Relaxed point defects in Ca2Ta2O7 (P21)

Each is one defect in a periodic cell, named by the atoms that it adds and removes. Nearby atoms may have rearranged, and its site needn't be the most stable one. Unless it was free, the lattice is the bulk crystal's, which may come from another functional.

Ta in place of one O atom (Ca16O55Ta17, charge +3), loosely relaxed in r2SCAN:
88
Lattice="7.6785 -5.482 -0.0006 7.6785 5.482 -0.0006 -1.9345 0 13.3511" pbc="T T T"
Ta 4.443 2.419 0.52
Ca 0.951 0.014 0.762
Ca 8.869 -0.225 0.873
O 10.784 1.204 0.944
O 6.523 -4.256 0.956
O 6.025 1.349 0.968
O 10.574 -1.793 1.276
O 6.97 -1.556 1.323
O 7.073 3.848 1.264
O 2.595 -1.529 1.449
Ca 4.757 -0.617 1.515
Ca 12.529 -0.187 1.71
Ta 6.761 -3.082 2.383
Ta 10.487 2.391 2.381
O 8.606 1.733 2.507
Ta 6.807 2.477 2.475
O 8.626 -3.681 2.558
Ta 10.498 -3.19 2.606
O 4.783 -2.714 2.638
O 4.851 2.955 2.666
O 6.247 -4.79 3.678
O 3.38 0.67 3.666
O 11 0.701 3.705
O 6.281 0.76 3.71
O 6.934 -2.089 4.233
O 7.001 3.408 4.214
O 2.629 -2.115 4.257
O 10.381 -2.103 4.317
Ca 4.777 -3.179 5.024
Ta 6.702 -0.378 5.146
Ca 4.822 2.319 5.112
Ta 2.879 -0.418 5.203
Ta 10.57 -0.356 5.206
O 8.635 0.008 5.214
O 0.967 0.055 5.204
Ta 6.712 5.132 5.179
Ca 8.626 -3.063 5.541
O 4.793 -0.874 5.518
O 12.499 -0.86 5.535
Ca 8.65 2.37 5.547
O 6.413 -4.287 6.398
O 3.181 1.149 6.431
O 6.402 1.152 6.44
O 10.879 1.157 6.462
O 2.529 -1.574 6.91
O 7.054 -1.57 6.889
O 10.218 -1.556 6.936
O 7.076 3.891 6.851
O 8.617 -3.592 7.861
Ca 4.773 -0.322 7.899
Ca 12.418 -0.35 7.882
O 8.64 1.89 7.868
Ta 6.687 -3.085 8.135
O 4.767 -2.695 8.073
O 4.782 2.767 8.059
Ta 2.846 2.38 8.206
Ta 6.715 2.383 8.157
Ca 0.96 -0.413 8.287
Ca 8.622 -0.418 8.333
Ta 10.524 2.386 8.265
O 6.443 -4.784 9.064
O 3.092 0.714 9.139
O 6.489 0.715 9.134
O 10.749 0.676 9.147
O 7.076 -1.96 9.598
O 7.095 3.554 9.553
O 10.076 -2.01 9.671
O 2.489 -1.926 9.678
O 0.924 0.137 10.605
O 12.43 -0.876 10.749
O 8.62 0.038 10.723
O 4.74 -0.639 10.798
Ta -1.026 -0.31 10.887
Ta 10.554 -0.273 11.031
Ta 6.655 -0.237 10.987
Ta 2.835 -0.227 11.056
Ca 8.387 -3.015 11.271
O 10.791 1.307 11.875
O 6.462 -4.295 11.973
O 2.85 1.426 12.02
O 6.567 1.157 12.222
O 6.88 -1.548 12.292
Ca 8.719 2.397 12.278
Ca 5.02 2.794 12.318
O 6.969 3.984 12.29
Ca 4.787 -2.714 12.473
O 10.289 -1.479 12.543
O 2.692 -1.364 12.523

Ta in place of one O atom (Ca16O55Ta17, charge +5), loosely relaxed in r2SCAN:
88
Lattice="7.6785 -5.482 -0.0006 7.6785 5.482 -0.0006 -1.9345 0 13.3511" pbc="T T T"
Ta 4.774 2.556 0.528
Ca 0.645 -0.231 0.797
Ca 8.845 -0.196 0.838
O 6.456 -4.291 1.016
O 10.769 1.223 0.979
O 10.701 -1.961 1.083
O 6.122 1.158 1.071
O 6.483 3.642 1.084
O 6.989 -1.585 1.294
Ca 4.749 -0.604 1.425
O 2.551 -1.468 1.451
Ca 12.461 -0.098 1.922
O 8.681 -3.72 2.392
Ta 6.76 -3.064 2.387
Ta 10.506 2.459 2.387
O 8.615 1.817 2.486
Ta 10.492 -3.202 2.594
O 4.793 -2.681 2.631
Ta 6.78 2.278 2.577
O 4.813 2.861 2.708
O 6.273 -4.743 3.712
O 3.329 0.686 3.669
O 10.995 0.725 3.707
O 6.278 0.782 3.76
O 6.991 -2.075 4.214
O 10.368 -2.084 4.207
O 7.019 3.448 4.165
O 2.638 -2.111 4.267
Ca 4.788 -3.175 5.037
Ta 2.881 -0.414 5.207
Ta 6.723 -0.411 5.227
Ta 10.575 -0.323 5.226
O 8.642 0.029 5.206
O 0.974 0.058 5.216
Ca 4.803 2.33 5.168
Ta 6.721 5.141 5.201
O 4.803 -0.866 5.512
O 12.497 -0.849 5.518
Ca 8.65 -3.064 5.557
Ca 8.647 2.394 5.562
O 6.415 -4.285 6.428
O 3.189 1.142 6.449
O 6.429 1.155 6.451
O 10.872 1.17 6.455
O 2.534 -1.557 6.922
O 7.071 -1.553 6.883
O 10.217 -1.571 6.877
O 7.07 3.905 6.854
O 8.623 -3.57 7.863
Ca 4.756 -0.291 7.919
Ca 12.454 -0.342 7.924
O 8.651 1.926 7.888
O 4.779 -2.671 8.078
O 4.791 2.77 8.055
Ta 6.696 -3.086 8.16
Ta 2.852 2.386 8.204
Ta 6.73 2.4 8.177
Ca 0.957 -0.386 8.303
Ca 8.643 -0.393 8.322
Ta 10.535 2.429 8.266
O 6.481 -4.75 9.103
O 10.745 0.706 9.121
O 6.476 0.736 9.152
O 3.097 0.767 9.205
O 10.104 -1.972 9.641
O 7.092 -1.94 9.607
O 7.09 3.562 9.584
O 2.516 -1.88 9.697
O 12.461 -0.774 10.619
O 0.937 0.165 10.647
O 8.637 0.054 10.724
O 4.725 -0.546 10.867
Ta -0.997 -0.261 10.935
Ta 6.69 -0.256 10.979
Ta 10.587 -0.216 10.981
Ta 2.818 -0.285 11.088
Ca 8.462 -2.942 11.347
Ca 5.008 2.668 11.757
O 10.796 1.325 11.886
O 6.517 -4.322 12.112
O 6.593 1.141 12.21
O 2.796 1.367 12.237
O 6.878 -1.558 12.292
Ca 8.682 2.355 12.272
O 6.85 3.931 12.278
O 10.395 -1.551 12.391
Ca 4.81 -2.748 12.506
O 2.664 -1.432 12.522

Ta in place of one O atom (Ca16O55Ta17, charge +7), loosely relaxed in r2SCAN:
88
Lattice="7.6785 -5.482 -0.0006 7.6785 5.482 -0.0006 -1.9345 0 13.3511" pbc="T T T"
Ta 5.07 2.489 0.296
Ca 0.689 -0.26 0.74
O 3.31 1.754 0.743
Ca 8.446 0.078 0.849
O 6.561 -4.292 1.043
O 10.612 1.115 1.042
O 6.188 1.117 1.145
O 6.634 3.59 1.099
O 6.877 -1.564 1.296
O 2.538 -1.568 1.381
Ca 4.694 -0.651 1.422
Ca 12.504 -0.054 1.862
Ta 6.758 -3.037 2.404
Ta 10.486 2.411 2.413
O 4.655 3.041 2.374
O 8.702 -3.496 2.521
O 4.756 -2.737 2.59
O 8.553 1.86 2.649
Ta 2.879 2.147 2.692
Ta 6.766 2.359 2.659
O 3.367 0.618 3.587
O 6.249 -4.709 3.716
O 11.004 0.724 3.73
O 6.168 0.884 3.83
O 10.423 -2.113 4.193
O 6.909 -2.038 4.235
O 6.865 3.494 4.198
O 2.633 -2.087 4.261
Ca 4.772 -3.143 5.042
Ta 6.69 -0.382 5.226
Ta 10.568 -0.3 5.246
O 8.619 0.011 5.178
O 0.962 0.091 5.157
Ta 6.706 5.233 5.237
Ta 2.848 -0.446 5.311
Ca 4.822 2.42 5.383
Ca 8.632 2.392 5.527
Ca 8.635 -3.015 5.556
O 4.775 -0.835 5.55
O 12.479 -0.765 5.581
O 6.438 -4.216 6.428
O 3.14 1.18 6.41
O 6.433 1.164 6.506
O 10.814 1.216 6.453
O 7.079 3.929 6.833
O 10.216 -1.551 6.891
O 2.485 -1.529 6.91
O 7.041 -1.495 6.924
O 8.621 -3.53 7.877
O 8.65 1.928 7.882
Ca 4.832 -0.289 7.981
Ca 12.443 -0.327 7.994
O 4.768 -2.669 8.079
Ta 6.77 2.416 8.137
O 4.79 2.782 8.055
Ta 6.701 -3.047 8.189
Ta 2.835 2.408 8.217
Ca 0.939 -0.35 8.33
Ta 10.538 2.425 8.267
Ca 8.655 -0.388 8.357
O 6.501 -4.727 9.09
O 10.713 0.746 9.167
O 3.148 0.768 9.169
O 6.425 0.861 9.276
O 7.021 3.616 9.556
O 10.19 -1.985 9.701
O 7.119 -1.947 9.666
O 2.494 -1.847 9.664
O 12.435 -0.672 10.622
O 0.979 0.211 10.701
O 4.777 -0.732 10.795
O 8.65 -0.004 10.752
Ta -0.976 -0.209 10.942
Ca 5.148 2.527 10.914
Ta 2.886 -0.318 11.021
Ta 6.714 -0.314 11.044
Ta 10.585 -0.154 11.031
Ca 8.448 -2.984 11.513
O 3.215 1.442 11.991
O 10.74 1.37 11.96
O 6.513 -4.277 12.113
O 6.501 1.172 12.149
O 6.805 3.927 12.205
Ca 8.611 2.424 12.401
Ca 4.819 -2.734 12.526
O 6.926 -1.494 12.468
O 2.662 -1.345 12.529
O 10.36 -1.457 12.574

Ta in place of one O atom (Ca16O55Ta17, charge -1), loosely relaxed in r2SCAN:
88
Lattice="7.6785 -5.482 -0.0006 7.6785 5.482 -0.0006 -1.9345 0 13.3511" pbc="T T T"
Ca 0.964 -0.071 0.822
O 6.544 -4.295 0.947
Ca 8.63 -0.022 0.89
O 6.425 1.177 0.948
O 10.767 1.196 0.892
O 3.05 1.181 1.029
O 6.947 -1.609 1.254
Ca 4.73 -0.466 1.321
O 6.951 3.848 1.297
O 2.607 -1.584 1.416
O 10.307 -1.608 1.43
Ca 12.48 -0.384 1.493
Ta 6.718 -3.097 2.36
Ta 6.71 2.337 2.385
Ta 10.509 2.347 2.376
Ta 10.525 -3.12 2.503
O 4.795 -2.673 2.612
O 8.619 1.809 2.56
O 8.617 -3.6 2.712
O 4.786 2.846 2.682
O 6.245 -4.788 3.651
O 3.347 0.707 3.715
O 6.224 0.729 3.698
O 11.044 0.691 3.67
O 2.676 -2.165 4.237
O 6.896 -2.088 4.209
O 6.933 3.331 4.223
O 10.353 -2.115 4.288
Ca 4.802 -3.199 5.043
O 0.951 -0.103 5.078
O 8.634 0.092 5.058
Ca 4.783 2.283 5.109
Ta 6.685 5.047 5.109
Ta 2.895 -0.444 5.157
Ta 6.724 -0.39 5.161
Ta 10.541 -0.371 5.193
Ca 8.613 -3.229 5.279
O 4.796 -0.866 5.513
O 12.474 -0.863 5.501
Ca 8.638 2.4 5.529
O 6.543 -4.33 6.323
O 3.019 1.155 6.344
O 6.419 1.168 6.41
O 10.847 1.184 6.388
O 7.094 -1.457 6.841
O 2.55 -1.57 6.873
O 10.197 -1.447 6.882
O 7.033 3.915 6.851
O 8.636 1.945 7.828
Ca 4.839 -0.413 7.908
Ca 12.435 -0.406 7.91
Ta 6.998 -3.155 7.981
O 4.799 -2.752 7.979
Ta 2.566 2.313 8.035
O 4.775 2.726 7.984
Ta 6.644 2.392 8.148
Ta 10.613 2.385 8.197
Ca 0.966 -0.551 8.272
Ca 8.644 -0.349 8.287
O 3.108 0.616 9.034
O 6.453 -4.776 9.113
O 6.505 0.696 9.125
O 10.75 0.657 9.08
O 2.509 -1.944 9.631
O 7.095 -1.917 9.644
O 7.075 3.562 9.566
O 10.091 -1.926 9.716
Ta 8.585 -3.215 9.96
O 0.933 0.228 10.529
O 12.432 -0.821 10.716
O 4.807 -0.738 10.786
O 8.642 0.152 10.756
Ta -1.06 -0.28 10.895
Ta 2.934 -0.214 10.928
Ta 6.708 -0.223 10.98
Ta 10.578 -0.201 11.026
O 2.987 1.45 11.736
O 10.835 1.438 11.773
O 6.526 -4.292 12.057
O 6.503 1.222 12.136
Ca 8.701 2.452 12.253
O 6.93 3.983 12.294
Ca 4.838 -2.685 12.446
O 6.917 -1.467 12.37
O 2.663 -1.317 12.455
Ca 4.782 2.781 12.476
O 10.466 -1.253 12.607
Ca 8.764 -2.77 12.778

Ta in place of one O atom (Ca16O55Ta17, charge +2, atomic moments summing to 0.8 μB), loosely relaxed in r2SCAN:
88
Lattice="7.6785 -5.482 -0.0006 7.6785 5.482 -0.0006 -1.9345 0 13.3511" pbc="T T T"
Ca 0.955 -0.065 0.863
Ca 8.615 -0.023 0.863
O 6.464 1.18 0.937
O 10.731 1.214 0.862
O 6.549 -4.3 0.984
O 3.04 1.197 1.029
O 6.934 -1.6 1.254
Ca 4.741 -0.443 1.299
O 6.929 3.862 1.251
O 10.311 -1.602 1.36
O 2.62 -1.547 1.401
Ca 12.465 -0.387 1.351
Ta 6.724 2.37 2.334
Ta 10.505 2.377 2.318
Ta 6.717 -3.07 2.36
Ta 10.532 -3.078 2.457
O 4.783 -2.687 2.612
O 8.62 1.85 2.603
O 4.795 2.837 2.667
O 8.622 -3.54 2.759
O 6.302 -4.739 3.748
O 6.234 0.745 3.7
O 11.032 0.71 3.662
O 3.298 0.734 3.76
O 2.674 -2.124 4.234
O 6.863 -2.052 4.221
O 6.935 3.381 4.212
O 10.387 -2.077 4.288
Ca 4.784 -3.179 4.967
Ca 4.808 2.301 5.017
Ta 6.698 -0.343 5.139
Ta 10.568 -0.326 5.144
O 8.635 0.059 5.14
Ta 6.689 5.028 5.133
Ca 8.598 -3.178 5.183
Ta 2.904 -0.457 5.151
O 0.956 -0.06 5.284
Ca 8.639 2.384 5.481
O 4.802 -0.875 5.576
O 12.473 -0.86 5.573
O 6.454 -4.289 6.419
O 3.156 1.174 6.407
O 6.395 1.164 6.425
O 10.89 1.184 6.41
O 7.173 -1.571 6.844
O 2.597 -1.583 6.911
O 10.107 -1.524 6.871
O 6.991 3.892 6.884
O 8.64 1.939 7.822
Ta 6.699 -3.072 7.944
Ta 2.861 2.425 7.93
Ca 12.541 -0.366 7.988
Ca 4.685 -0.318 7.972
O 4.794 -2.668 8.208
Ca 0.947 -0.602 8.218
Ta 6.704 2.365 8.192
Ta 10.558 2.371 8.229
O 4.797 2.749 8.176
Ca 8.642 -0.354 8.312
O 6.611 -4.692 9.139
O 6.527 0.645 9.07
O 10.748 0.644 9.055
O 2.87 0.749 9.076
O 2.456 -1.951 9.639
O 7.27 -1.988 9.634
O 7.116 3.547 9.581
Ta 8.712 -3.423 9.684
O 10.088 -1.962 9.686
O 12.464 -0.754 10.633
O 4.778 -0.691 10.616
O 0.941 0.122 10.572
O 8.636 0.129 10.723
Ta -1.024 -0.285 10.968
Ta 2.915 -0.267 10.994
Ta 6.705 -0.259 10.957
Ta 10.576 -0.238 11.011
O 2.95 1.389 11.802
O 10.811 1.382 11.802
O 6.564 -4.309 12.123
O 6.505 1.196 12.084
Ca 8.683 2.402 12.183
O 6.827 -1.49 12.344
O 6.896 3.956 12.32
Ca 4.764 2.733 12.444
Ca 4.819 -2.756 12.476
O 2.719 -1.38 12.479
O 10.454 -1.331 12.541
Ca 8.669 -2.828 12.679

Ta in place of one O atom (Ca16O55Ta17, charge +4, atomic moments summing to 0.7 μB), loosely relaxed in r2SCAN:
88
Lattice="7.6785 -5.482 -0.0006 7.6785 5.482 -0.0006 -1.9345 0 13.3511" pbc="T T T"
Ta 4.462 2.428 0.473
Ca 0.898 -0.041 0.771
Ca 8.88 -0.227 0.861
O 6.518 -4.258 0.97
O 10.794 1.202 0.963
O 6.029 1.347 0.952
O 7.018 3.819 1.247
O 10.548 -1.859 1.251
O 6.974 -1.557 1.321
O 2.601 -1.516 1.454
Ca 4.769 -0.612 1.516
Ca 12.524 -0.181 1.763
Ta 6.739 -3.069 2.383
Ta 10.485 2.402 2.388
O 8.637 -3.715 2.519
O 8.609 1.74 2.504
Ta 6.811 2.442 2.479
O 4.792 -2.708 2.64
O 4.827 2.92 2.616
Ta 10.439 -3.18 2.653
O 6.247 -4.783 3.68
O 3.355 0.686 3.677
O 11.015 0.701 3.71
O 6.282 0.752 3.696
O 6.971 -2.095 4.225
O 6.976 3.407 4.193
O 2.632 -2.121 4.26
O 10.399 -2.104 4.308
Ca 4.785 -3.171 5.038
Ta 6.71 -0.38 5.144
Ca 4.823 2.313 5.128
Ta 2.878 -0.418 5.207
Ta 10.578 -0.332 5.229
O 0.964 0.048 5.2
O 8.646 0.012 5.205
Ta 6.711 5.135 5.183
O 4.8 -0.867 5.5
O 12.499 -0.86 5.533
Ca 8.633 -3.062 5.579
Ca 8.641 2.381 5.552
O 6.418 -4.292 6.4
O 3.174 1.144 6.437
O 6.422 1.15 6.428
O 10.881 1.16 6.463
O 7.075 3.888 6.84
O 2.534 -1.569 6.911
O 7.053 -1.57 6.878
O 10.218 -1.559 6.927
O 8.614 -3.581 7.882
Ca 12.428 -0.357 7.894
Ca 4.772 -0.311 7.894
O 8.647 1.899 7.872
O 4.786 2.76 8.049
Ta 6.678 -3.08 8.13
O 4.764 -2.685 8.066
Ta 2.853 2.379 8.212
Ta 6.72 2.387 8.158
Ca 0.954 -0.406 8.277
Ca 8.625 -0.41 8.327
Ta 10.523 2.399 8.273
O 6.438 -4.766 9.076
O 3.094 0.721 9.149
O 6.492 0.717 9.131
O 10.757 0.686 9.146
O 7.088 3.564 9.548
O 7.065 -1.945 9.586
O 10.086 -2.004 9.672
O 2.495 -1.918 9.694
O 0.925 0.132 10.592
O 8.627 0.036 10.723
O 12.438 -0.868 10.755
O 4.733 -0.604 10.816
Ta -1.017 -0.301 10.892
Ta 10.561 -0.257 11.021
Ta 6.659 -0.227 10.985
Ta 2.822 -0.25 11.055
Ca 8.384 -3 11.226
O 10.8 1.309 11.877
O 6.487 -4.301 12.001
O 2.794 1.411 12.057
O 6.587 1.158 12.232
O 6.884 -1.549 12.28
Ca 8.724 2.385 12.283
Ca 5.038 2.784 12.297
O 6.971 3.978 12.288
Ca 4.802 -2.717 12.472
O 10.299 -1.468 12.546
O 2.689 -1.374 12.529

Ta in place of one O atom (Ca16O55Ta17, charge +6, atomic moments summing to 0.8 μB), loosely relaxed in r2SCAN:
88
Lattice="7.6785 -5.482 -0.0006 7.6785 5.482 -0.0006 -1.9345 0 13.3511" pbc="T T T"
Ta 5.082 2.515 0.377
Ca 0.699 -0.231 0.756
Ca 8.447 0.11 0.845
O 3.3 1.753 0.782
O 6.555 -4.265 1.022
O 10.627 1.14 1.018
O 6.254 1.08 1.1
O 6.63 3.715 1.122
O 6.906 -1.563 1.3
O 2.553 -1.538 1.392
Ca 4.715 -0.647 1.411
Ca 12.509 -0.049 1.824
Ta 6.742 -3.033 2.404
Ta 10.455 2.42 2.404
O 4.629 3.059 2.441
O 8.681 -3.541 2.545
O 4.757 -2.728 2.591
O 8.546 1.908 2.604
Ta 6.706 2.372 2.599
Ta 2.856 2.139 2.707
O 3.369 0.619 3.608
O 6.246 -4.718 3.708
O 10.992 0.719 3.715
O 6.166 0.871 3.835
O 10.38 -2.115 4.203
O 6.911 -2.042 4.239
O 6.861 3.477 4.221
O 2.643 -2.092 4.269
Ca 4.772 -3.157 5.036
Ta 6.682 -0.378 5.218
Ta 10.561 -0.3 5.24
O 8.613 0.016 5.184
O 0.963 0.08 5.163
Ta 6.704 5.2 5.215
Ta 2.847 -0.455 5.319
Ca 4.827 2.41 5.354
Ca 8.611 2.389 5.508
Ca 8.618 -3.027 5.561
O 4.776 -0.849 5.563
O 12.469 -0.776 5.575
O 6.431 -4.23 6.426
O 3.151 1.179 6.412
O 10.813 1.211 6.444
O 6.426 1.163 6.509
O 10.208 -1.556 6.886
O 2.486 -1.526 6.92
O 7.043 -1.503 6.932
O 7.073 3.934 6.856
O 8.624 -3.547 7.873
O 8.648 1.926 7.876
Ca 4.828 -0.302 7.985
Ca 12.448 -0.327 7.984
O 4.769 -2.679 8.085
Ta 6.766 2.412 8.142
O 4.791 2.783 8.058
Ta 6.701 -3.059 8.182
Ta 2.838 2.404 8.206
Ca 0.941 -0.362 8.348
Ta 10.534 2.421 8.282
Ca 8.659 -0.392 8.353
O 6.508 -4.742 9.088
O 10.718 0.737 9.153
O 3.151 0.769 9.173
O 6.424 0.844 9.265
O 7.026 3.591 9.579
O 7.125 -1.966 9.669
O 10.191 -1.978 9.679
O 2.498 -1.854 9.667
O 12.444 -0.676 10.609
O 8.652 -0.002 10.733
O 0.977 0.202 10.704
O 4.784 -0.736 10.796
Ta -0.976 -0.21 10.946
Ca 5.134 2.531 10.946
Ta 6.723 -0.325 11.035
Ta 10.587 -0.178 11.041
Ta 2.9 -0.269 11.051
Ca 8.486 -2.992 11.557
O 10.745 1.376 11.934
O 3.198 1.441 11.988
O 6.516 -4.27 12.109
O 6.521 1.175 12.126
O 6.806 3.936 12.221
Ca 8.63 2.43 12.366
Ca 4.814 -2.728 12.515
O 6.938 -1.491 12.47
O 10.376 -1.452 12.537
O 2.668 -1.345 12.53

Ta in place of one Ca atom (Ca15O56Ta17, charge +3), loosely relaxed in r2SCAN:
88
Lattice="7.6785 -5.482 -0.0006 7.6785 5.482 -0.0006 -1.9345 0 13.3511" pbc="T T T"
O 3.008 1.537 0.583
Ca 0.884 -0.063 0.918
O 10.695 1.368 0.908
O 6.519 -4.308 1.007
Ca 12.365 -0.304 0.962
Ca 8.596 0.086 1.045
O 6.485 1.185 1.01
O 6.958 -1.63 1.144
O 6.817 3.874 1.123
Ca 4.822 -0.446 1.266
O 10.279 -1.354 1.526
O 2.659 -1.34 1.527
Ta 6.739 -3.05 2.356
Ta 10.485 -2.892 2.443
Ta 6.697 2.469 2.353
Ta 10.521 2.528 2.376
O 8.662 -3.589 2.544
O 4.814 -2.594 2.634
O 8.61 2.013 2.6
O 4.747 2.789 2.615
O 3.264 0.782 3.68
O 6.339 -4.611 3.792
O 6.318 0.846 3.773
O 10.943 0.837 3.764
O 7.012 -1.966 4.146
O 10.304 -2.031 4.221
O 6.906 3.487 4.188
O 2.664 -2.053 4.291
Ca 4.786 -3.129 5.039
Ca 4.807 2.332 5.045
Ta 2.894 -0.33 5.13
Ta 6.713 -0.351 5.154
Ta 10.571 -0.304 5.184
Ta 6.695 5.142 5.166
O 0.956 0.035 5.309
O 8.64 0.076 5.319
Ca 8.618 -3.062 5.47
O 4.804 -0.826 5.491
O 12.464 -0.844 5.501
Ca 8.605 2.444 5.471
O 3.234 1.175 6.441
O 6.326 -4.323 6.484
O 6.383 1.171 6.527
O 10.892 1.163 6.515
O 7.036 -1.619 6.819
O 10.231 -1.604 6.873
O 7.035 3.9 6.9
O 2.567 -1.58 6.951
O 8.626 -3.621 7.824
Ca 4.821 -0.333 7.839
Ca 12.457 -0.326 7.857
O 8.632 1.9 7.889
Ta 6.708 -3.128 8.141
O 4.776 -2.688 8.153
Ca 8.636 -0.431 8.19
Ta 2.865 2.349 8.156
Ta 6.718 2.385 8.192
Ta 10.534 2.4 8.213
O 4.795 2.799 8.154
Ca 0.963 -0.411 8.258
O 3.123 0.66 9.123
O 6.453 -4.765 9.177
O 6.441 0.747 9.236
O 10.809 0.697 9.191
O 7.112 -1.865 9.46
O 10.093 -1.968 9.56
O 7.185 3.619 9.61
O 2.401 -1.913 9.688
O 8.638 0.19 10.605
O 4.833 -0.86 10.902
O 12.451 -0.852 10.88
Ta 6.801 -0.405 10.924
Ta 10.499 -0.403 10.922
O 0.955 0.382 10.856
Ta -1.015 -0.391 10.954
Ta 2.958 -0.385 10.963
O 2.934 1.302 11.903
O 6.701 -4.32 12.15
O 7.404 -1.875 12.06
O 10.731 0.982 12.122
Ca 8.672 2.269 12.119
Ta 8.698 -3.419 12.151
O 6.558 0.934 12.209
O 9.979 -1.761 12.258
O 6.947 3.883 12.33
O 2.672 -1.497 12.442
Ca 4.747 -2.894 12.474
Ca 4.849 2.587 12.454
